Relaxed surfaces of Pb2CdBr6 (P-31m)

Miller indices refer to the conventional cell with roughly a = 7.4 Å, c = 6.3 Å. A slab's termination, or an adsorbate's site, needn't be the most stable one. Unless it was free, the lattice is the bulk crystal's, which may come from another functional.

A (0001) slab (12 Br, 2 Cd and 4 Pb atoms), relaxed in r2SCAN+rVV10:
18
Lattice="7.3926 0 0 -3.6963 6.4022 0 0 0 24.0118" pbc="T T F"
Br 5.125 0 7.197
Br 1.134 1.964 7.197
Br -2.563 4.439 7.197
Cd 0 0 8.835
Pb 3.696 2.134 8.819
Pb 0 4.268 8.819
Br 2.29 0 10.452
Br -1.145 1.983 10.452
Br 2.552 4.419 10.452
Br 5.103 0 13.56
Br 1.145 1.983 13.56
Br -2.552 4.419 13.56
Cd 0 0 15.177
Pb 3.696 2.134 15.193
Pb 0 4.268 15.193
Br 2.267 0 16.815
Br -1.134 1.964 16.815
Br 2.563 4.439 16.815

A (2-1-12) slab (30 Br, 5 Cd and 10 Pb atoms), relaxed in r2SCAN+rVV10:
45
Lattice="9.7397 0 0 0 12.8043 0 0 0 25.0277" pbc="T T F"
Br 5.069 4.554 7.246
Br 5.069 8.25 7.246
Br 4.736 0 7.354
Pb 7.025 2.16 7.682
Pb 7.025 10.645 7.682
Br 8.791 4.416 8.13
Cd 7.004 6.402 8.141
Br 8.791 8.388 8.13
Br 8.875 0 8.292
Br 2.134 1.999 9.584
Br 2.134 10.806 9.584
Br 1.947 6.402 9.795
Cd 4.069 0 9.963
Pb 4.057 4.269 10.054
Pb 4.057 8.535 10.054
Br 6.117 2.014 10.398
Br 6.117 10.791 10.398
Br 6.127 6.402 10.7
Br 9.157 4.394 12.043
Br 9.157 8.411 12.043
Br 8.825 0 12.371
Pb 1.323 2.116 12.514
Cd 1.323 6.402 12.514
Pb 1.323 10.688 12.514
Br 3.561 0 12.657
Br 3.229 4.394 12.985
Br 3.229 8.411 12.985
Br 6.259 6.402 14.328
Br 6.269 2.014 14.63
Br 6.269 10.791 14.63
Pb 8.329 4.269 14.974
Pb 8.329 8.535 14.974
Cd 8.317 0 15.065
Br 0.699 6.402 15.232
Br 0.512 1.999 15.444
Br 0.512 10.806 15.444
Br 3.511 0 16.736
Br 3.595 4.416 16.898
Cd 5.382 6.402 16.887
Br 3.595 8.388 16.898
Pb 5.361 2.16 17.346
Pb 5.361 10.645 17.346
Br 7.65 0 17.674
Br 7.317 4.554 17.782
Br 7.317 8.25 17.782

A (10-12) slab (24 Br, 4 Cd and 8 Pb atoms), relaxed in r2SCAN+rVV10:
36
Lattice="7.3926 0 0 0 14.2886 0 0 0 27.611" pbc="T T F"
Br 5.202 12.549 7.623
Br 1.368 11.328 8.151
Br 4.594 9.02 9.138
Pb 0.004 13.557 9.274
Cd 3.743 11.682 9.694
Br 1.37 6.614 10.068
Pb 0.059 9.413 10.257
Br 2.762 14.065 10.368
Br 5.107 5.171 10.731
Br 6.208 11.934 11.318
Pb 3.703 7.694 11.638
Br 0.789 2.955 11.896
Br 2.374 10.43 11.861
Cd 7.368 5.607 12.271
Br 6.513 8.251 12.806
Pb 3.685 3.522 12.961
Br 5.189 0.798 13.116
Br 2.26 5.995 13.788
Br 1.436 13.814 13.823
Br 5.9 4.722 14.495
Pb 0.011 1.999 14.65
Br 4.576 11.557 14.804
Cd 3.721 14.202 15.34
Br 2.907 2.565 15.715
Br 1.323 9.379 15.75
Pb 7.386 12.115 15.973
Br 4.881 7.875 16.293
Br 5.982 0.349 16.88
Br 0.934 5.743 17.243
Pb 3.637 10.396 17.354
Br 2.327 13.195 17.543
Cd 7.346 8.127 17.917
Pb 3.693 6.252 18.337
Br 6.495 10.789 18.473
Br 2.328 8.481 19.46
Br 5.887 7.259 19.988
